Relaxed surfaces of Cu2HgGeTeSe3 (Cm)

Miller indices refer to the conventional cell with roughly a = 8.4 Å, b = 8.4 Å, c = 7.1 Å, beta = 126.0°. A slab's termination, or an adsorbate's site, needn't be the most stable one. Unless it was free, the lattice is the bulk crystal's, which may come from another functional.

A (010) slab with GeHg3Se7Te beyond the crystal's formula (10 Cu, 6 Ge, 8 Hg, 22 Se and 6 Te atoms), relaxed in r2SCAN+rVV10:
52
Lattice="8.3097 0 0 0.1399 11.2232 0 0 0 30.8246" pbc="T T F"
Se 5.557 5.633 7.275
Hg 5.986 7.873 8.26
Se 6.911 4.369 8.807
Cu 4.695 4.681 9.399
Se 2.385 4.526 9.498
Se 6.385 10.012 9.465
Hg 5.966 2.974 11.034
Te 0.06 1.489 11.059
Se 3.839 1.402 11.206
Te 4.373 6.96 11.194
Se 8.096 7.067 11.191
Ge 2.129 3.06 11.278
Ge 6.34 8.699 11.432
Hg 2.011 8.227 11.761
Cu 4.049 0.2 13.21
Se 2.031 4.529 13.226
Cu 8.238 5.747 13.177
Cu 8.198 0.333 13.321
Se 6.297 10.24 13.263
Cu 4.106 5.755 13.446
Se 6.182 4.512 13.471
Se 2.097 10.231 13.504
Te 4.233 1.459 15.412
Se 8.076 1.529 15.412
Hg 1.958 3.057 15.412
Ge 6.251 3.118 15.412
Te 0.142 7.009 15.412
Se 3.988 7.156 15.412
Hg 6.214 8.638 15.412
Ge 2.127 8.734 15.412
Se 2.097 10.231 17.32
Se 6.182 4.512 17.354
Cu 4.106 5.755 17.379
Cu 8.198 0.333 17.504
Cu 4.049 0.2 17.614
Se 2.031 4.529 17.599
Cu 8.238 5.747 17.648
Se 6.297 10.24 17.562
Hg 2.011 8.227 19.064
Ge 6.34 8.699 19.392
Ge 2.129 3.06 19.547
Se 3.839 1.402 19.618
Te 4.373 6.96 19.631
Se 8.096 7.067 19.634
Te 0.06 1.489 19.765
Hg 5.966 2.974 19.79
Se 2.385 4.526 21.327
Cu 4.695 4.681 21.425
Se 6.385 10.012 21.359
Se 6.911 4.369 22.018
Hg 5.986 7.873 22.564
Se 5.557 5.633 23.55

A (010) slab with Ge2Hg2Se4Te2 beyond the crystal's formula (4 Cu, 4 Ge, 4 Hg, 10 Se and 4 Te atoms), relaxed in r2SCAN+rVV10:
26
Lattice="6.9409 0 0 -2.0505 6.7182 0 0 0 26.6835" pbc="T T F"
Se 5.517 0.982 6.675
Te 1.603 4.27 7.077
Ge 3.731 0.021 7.693
Hg -0.88 3.257 7.876
Se 2.1 0.898 9.042
Cu 2.455 3.233 9.37
Se 4.546 4.417 9.621
Te 6.092 0.919 11.059
Se 1.217 4.069 11.313
Hg 3.518 0.01 11.363
Ge 5.803 3.467 11.424
Cu 6.814 0.027 13.341
Cu 2.318 3.386 13.343
Se 4.566 4.332 13.286
Se 2.12 0.973 13.397
Ge 3.358 0.108 15.26
Hg -0.978 3.369 15.321
Se 5.713 0.71 15.37
Te 1.597 4.278 15.625
Se 2.101 1.058 17.063
Cu 4.901 6.592 17.313
Se 4.545 4.258 17.641
Hg 1.565 6.616 18.808
Ge -0.765 3.38 18.991
Te 6.099 0.911 19.606
Se 1.021 4.341 20.009

A (010) slab with GeHg3SeTe beyond the crystal's formula (4 Cu, 3 Ge, 5 Hg, 7 Se and 3 Te atoms), relaxed in r2SCAN+rVV10:
22
Lattice="6.9409 0 0 -2.0505 6.7182 0 0 0 30.8246" pbc="T T F"
Hg 4.217 4.526 9.466
Te 6.247 0.794 11.026
Se 1.447 3.937 11.125
Ge -0.934 3.428 11.263
Hg 1.821 6.422 11.805
Cu 2.563 3.316 13.153
Se 4.813 4.189 13.244
Cu -2.008 6.607 13.327
Se 2.268 0.913 13.504
Ge 3.509 0.079 15.412
Se 5.89 0.563 15.412
Hg -0.919 3.212 15.412
Te 1.664 4.192 15.412
Se 2.268 0.913 17.321
Cu -2.008 6.607 17.497
Se 4.813 4.189 17.581
Cu 2.563 3.316 17.672
Hg 1.821 6.422 19.02
Ge -0.934 3.428 19.561
Se 1.447 3.937 19.699
Te 6.247 0.794 19.798
Hg 4.217 4.526 21.359

A (010) slab with GeHg5Se3Te3 beyond the crystal's formula (10 Cu, 6 Ge, 10 Hg, 18 Se and 8 Te atoms), relaxed in r2SCAN+rVV10:
52
Lattice="8.3097 0 0 0.1399 11.2232 0 0 0 30.8246" pbc="T T F"
Hg 5.101 8.032 7.931
Te 2.557 10.104 8.425
Hg 2.332 1.569 8.541
Se 2.386 4.026 9.198
Se 6.613 10.288 9.545
Cu 4.422 11.082 9.808
Te 0.296 1.279 11.115
Te 4.53 7.107 11.128
Se 8.398 7.297 11.122
Hg 2.297 8.857 11.055
Ge 2.257 3.055 11.348
Ge 6.549 8.771 11.318
Se 4.204 1.569 11.424
Hg 6.52 2.8 11.845
Se 2.178 4.665 13.138
Cu 0.149 6 13.089
Cu 4.24 0.143 13.32
Se 6.458 10.168 13.292
Cu 0.056 0.226 13.439
Cu 4.231 5.921 13.358
Se 6.379 4.772 13.519
Se 2.294 10.218 13.501
Te 4.435 1.578 15.412
Se 8.3 1.619 15.412
Hg 2.178 3.197 15.412
Ge 6.473 3.227 15.412
Te 0.421 7.047 15.412
Se 4.186 7.17 15.412
Hg 6.443 8.587 15.412
Ge 2.369 8.761 15.412
Se 6.379 4.772 17.306
Se 2.294 10.218 17.323
Cu 0.056 0.226 17.386
Cu 4.24 0.143 17.504
Cu 4.231 5.921 17.467
Se 6.458 10.168 17.533
Se 2.178 4.665 17.687
Cu 0.149 6 17.735
Hg 6.52 2.8 18.979
Se 4.204 1.569 19.401
Ge 2.257 3.055 19.477
Ge 6.549 8.771 19.506
Te 0.296 1.279 19.71
Te 4.53 7.107 19.696
Se 8.398 7.297 19.703
Hg 2.297 8.857 19.77
Cu 4.422 11.082 21.017
Se 6.613 10.288 21.28
Se 2.386 4.026 21.627
Hg 2.332 1.569 22.284
Te 2.557 10.104 22.4
Hg 5.101 8.032 22.894

A (010) slab (6 Cu, 3 Ge, 3 Hg, 9 Se and 3 Te atoms), relaxed in r2SCAN+rVV10:
24
Lattice="6.9409 0 0 -2.0505 6.7182 0 0 0 26.451" pbc="T T F"
Se 2.401 0.908 7.036
Cu 0.371 0.54 7.87
Te 1.668 4.184 8.755
Ge 3.268 0.04 8.993
Se 5.566 0.813 9.238
Hg -0.745 3.402 9.611
Se 2.139 0.842 10.987
Cu 4.815 6.651 11.035
Cu 2.213 3.281 11.101
Se 4.473 4.288 11.35
Te 5.945 0.87 13.225
Ge 5.77 3.46 13.225
Se 1.206 3.964 13.225
Hg 1.277 6.664 13.225
Se 4.473 4.288 15.101
Cu 2.213 3.281 15.35
Cu 4.815 6.651 15.416
Se 2.139 0.842 15.464
Hg -0.745 3.402 16.84
Se 5.566 0.813 17.213
Ge 3.268 0.04 17.458
Te 1.668 4.184 17.696
Cu 0.371 0.54 18.581
Se 2.401 0.908 19.415

A (010) slab with Cu2Se2 beyond the crystal's formula (8 Cu, 3 Ge, 3 Hg, 11 Se and 3 Te atoms), relaxed in r2SCAN+rVV10:
28
Lattice="6.9409 0 0 -2.0505 6.7182 0 0 0 27.0243" pbc="T T F"
Se 4.48 4.528 6.888
Se 2.276 0.888 7.479
Cu 2.856 3.146 7.719
Cu -1.846 6.516 7.887
Hg 5.576 3.605 9.03
Ge 3.438 0.12 9.383
Se 5.731 0.873 9.422
Te 1.374 4.222 9.441
Se 2.19 0.934 11.304
Cu 4.849 6.71 11.311
Cu 2.43 3.329 11.571
Se 4.631 4.32 11.584
Hg 3.387 0.049 13.512
Te 6.023 0.909 13.512
Ge 5.854 3.515 13.512
Se 1.27 4.081 13.512
Se 4.631 4.32 15.44
Cu 2.43 3.329 15.453
Se 2.19 0.934 15.721
Cu 4.849 6.71 15.713
Ge 3.438 0.12 17.642
Se 5.731 0.873 17.602
Te 1.374 4.222 17.583
Hg 5.576 3.605 17.995
Cu -1.846 6.516 19.137
Cu 2.856 3.146 19.305
Se 2.276 0.888 19.546
Se 4.48 4.528 20.136

A (021) slab (8 Cu, 4 Ge, 4 Hg, 12 Se and 4 Te atoms), relaxed in r2SCAN+rVV10 with the first 16 atoms held:
32
Lattice="6.9745 0 0 -0.0834 8.3093 0 0 0 25.2547" pbc="T T F"
Hg 4.625 2.081 10.499
Cu 1.263 4.146 10.462
Ge 4.567 6.344 10.488
Cu 1.083 8.299 10.649
Se 2.239 6.246 11.131
Se 2.079 2.089 11.405
Se 5.792 8.202 11.405
Te 5.906 4.344 11.461
Ge 2.15 2.165 13.82
Hg 2.125 6.211 13.831
Cu 5.737 8.276 13.794
Cu 5.641 4.12 13.981
Se 6.797 2.067 14.463
Se 3.374 4.023 14.737
Se 6.553 6.219 14.737
Te 3.489 0.164 14.793
Ge 0.122 2.279 6.612
Cu 3.835 0.165 7.787
Se 4.882 2.214 7.764
Cu 3.636 4.164 7.808
Hg 0.273 6.231 7.791
Te 1.375 0.383 8.088
Se 1.342 3.937 8.063
Se 4.554 6.305 8.053
Cu 3.285 4.122 17.165
Ge 6.583 6.302 17.162
Hg 6.511 2.094 17.343
Cu 3.104 8.243 17.324
Se 4.283 6.209 17.838
Se 3.999 2.044 17.985
Se 0.785 8.167 18.021
Te 0.93 4.329 18.231

A (130) slab (10 Cu, 5 Ge, 5 Hg, 15 Se and 5 Te atoms), relaxed in r2SCAN+rVV10 with the first 14 atoms held:
40
Lattice="6.9409 0 0 0.3948 10.8951 0 0 0 26.5425" pbc="T T F"
Te 1.532 3.95 11.252
Cu 0.388 10.132 11.428
Se 2.193 0.167 11.752
Ge 1.393 6.348 12.237
Se 3.728 6.887 12.459
Cu 2.439 2.256 12.92
Se 4.638 3.145 13.344
Hg 3.789 9.363 13.476
Te 6.423 10.164 13.805
Cu 4.884 5.451 13.982
Se 7.084 6.381 14.305
Ge 5.889 1.667 14.791
Se 1.283 2.206 15.012
Cu 0.388 8.47 15.473
Se 1.24 5.381 7.209
Ge 6.432 3.881 7.787
Se 2.469 1.652 8.019
Cu 0.216 1.735 8.487
Te 4.064 8.735 8.481
Cu 2.381 3.94 8.796
Hg 1.691 7.426 8.761
Se 4.672 4.901 9.168
Ge 3.365 0.164 9.634
Se 5.72 0.675 9.981
Cu 4.787 7.057 10.276
Se 7.047 7.83 10.82
Hg 5.783 3.232 10.958
Se 2.56 9.401 15.76
Hg 1.059 4.683 16.275
Te 3.821 5.51 16.308
Cu 2.257 0.717 16.721
Se 4.67 1.822 16.897
Ge 3.799 7.939 17.192
Cu 5.438 4.041 17.527
Se 6.083 8.526 17.559
Hg 6.434 0.267 17.969
Cu 0.629 6.973 18.531
Se 0.344 4.673 18.762
Te 1.866 0.022 19.2
Se 2.492 8.218 19.23

A (22-3) slab (12 Cu, 6 Ge, 6 Hg, 18 Se and 6 Te atoms), relaxed in r2SCAN+rVV10 with the first 16 atoms held:
48
Lattice="5.8662 0 0 0.1379 16.3075 0 0 0 24.7559" pbc="T T F"
Se 5.881 15.102 11.167
Cu 4.387 5.038 11.327
Se 0.186 6.774 11.333
Hg 4.494 8.982 11.32
Ge 4.348 0.76 11.36
Se 0.187 11.16 11.358
Cu 4.62 13.072 11.44
Te 5.774 2.919 11.57
Se 2.869 4.821 13.186
Cu 1.513 11.064 13.345
Hg 1.621 15.008 13.339
Se 3.041 0.878 13.377
Ge 1.474 6.785 13.378
Se 3.178 12.799 13.352
Cu 1.609 2.79 13.459
Te 2.901 8.945 13.589
Se 0.432 15.573 6.966
Te 5.91 7.14 7.142
Se 5.732 3.029 7.18
Se 0.222 11.006 7.367
Hg 5.083 13.497 7.753
Cu 4.921 0.959 7.915
Ge 4.802 5.028 7.914
Cu 4.774 9.192 8.016
Cu 1.326 15.243 9.126
Se 2.809 8.981 9.208
Se 3.057 0.608 9.324
Hg 1.548 2.753 9.314
Cu 1.448 7.002 9.281
Ge 1.522 11.025 9.337
Se 2.982 5.122 9.38
Te 2.907 13.219 9.511
Se 5.794 10.837 15.193
Se 0.062 2.601 15.325
Cu 4.28 0.798 15.437
Hg 4.348 5.022 15.433
Se 0.214 7.004 15.424
Ge 4.454 12.834 15.419
Te 5.872 15.013 15.609
Cu 4.444 8.833 15.652
Ge 1.83 2.505 16.833
Cu 2.075 6.772 16.872
Hg 1.933 10.503 16.879
Cu 2.147 14.85 16.855
Se 2.958 0.587 17.434
Se 3.217 12.862 17.421
Se 3.299 8.548 17.714
Te 2.902 4.606 17.808

A (041) slab (12 Cu, 6 Ge, 6 Hg, 18 Se and 6 Te atoms), relaxed in r2SCAN+rVV10 with the first 19 atoms held:
48
Lattice="8.3097 0 0 -4.0149 11.9628 0 0 0 25.5588" pbc="T T F"
Se 6.311 5.621 10.659
Ge 2.011 1.098 11.015
Hg 6.276 1.116 11.022
Se 0.166 2.548 11.55
Te 4.025 2.636 11.582
Cu 0.162 9.86 11.917
Cu 4.316 9.779 12.135
Se -1.928 11.004 12.281
Se 2.226 10.886 12.601
Ge -2.073 6.363 12.958
Hg 2.191 6.381 12.964
Se 4.391 7.812 13.492
Te -0.059 7.9 13.525
Cu 0.092 3.162 13.86
Cu 4.246 3.081 14.078
Se 6.311 4.306 14.224
Se 2.156 4.188 14.544
Hg -1.894 11.645 14.907
Ge 2.151 11.628 14.9
Ge 6.05 2.63 6.803
Te -0.337 4.357 7.569
Hg 2.089 3.201 7.738
Se 4.409 4.261 7.655
Se 6.15 0.65 8.359
Ge 2.03 7.623 8.636
Se 2.058 0.554 8.668
Cu 4.193 11.607 8.677
Cu 0.155 11.447 8.755
Hg -1.934 8.085 9.639
Se 0.348 9.273 9.595
Te 3.963 9.295 9.609
Cu 4.185 4.656 9.994
Cu 0.091 4.501 10.096
Se 2.1 5.822 10.364
Se 4.297 1.122 15.391
Te -0.102 1.22 15.439
Cu 4.331 8.54 15.802
Cu 0.166 8.441 16.007
Se 2.231 9.668 16.223
Se -1.907 9.494 16.366
Ge 2.112 5.091 16.805
Hg 6.32 4.935 17.03
Se 0.236 6.424 17.33
Cu 4.259 2.301 17.41
Te 4.113 6.594 17.48
Cu 0.012 2.421 17.63
Se 2.17 3.099 18.121
Se 6.238 2.724 18.464

A (31-2) slab (10 Cu, 5 Ge, 5 Hg, 15 Se and 5 Te atoms), relaxed in r2SCAN+rVV10 with the first 16 atoms held:
40
Lattice="6.9745 0 0 0.3603 10.8538 0 0 0 27.9034" pbc="T T F"
Cu 6.072 7.622 11.569
Te 1.429 8.465 12.14
Hg 0.293 3.764 12.232
Se 2.839 4.595 12.593
Cu 1.334 0.019 12.916
Se 3.6 0.754 13.121
Ge 2.768 6.789 13.603
Se 5.095 7.42 13.763
Cu 3.655 2.925 14.12
Te 5.986 3.768 14.691
Hg 5.21 9.92 14.783
Se 0.782 10.752 15.144
Cu 6.251 6.176 15.467
Se 1.543 6.91 15.672
Ge 0.351 2.092 16.154
Se 2.678 2.723 16.314
Se 0.495 3.596 7.283
Hg 5.229 3.032 8.13
Ge 0.315 5.97 8.296
Se 2.797 5.923 8.561
Cu 0.74 2.327 9.226
Te 3.266 2.188 9.641
Hg 3.155 7.962 10.045
Se 5.403 9.293 9.965
Cu 3.832 4.684 10.345
Se 6.138 5.452 10.517
Ge 4.762 0.534 11.05
Se 0.108 1.236 11.187
Cu 1.492 9.071 16.74
Te 3.895 9.872 17.261
Cu 4.235 1.412 17.47
Se 5.124 5.996 17.528
Hg 2.502 5.149 17.585
Se 6.299 2.089 18.295
Cu 6.488 4.432 18.612
Ge 5.202 8.093 18.72
Se 0.423 8.997 18.855
Cu 2.039 7.649 19.809
Te 1.355 5.217 20.042
Se 4.096 7.979 20.746
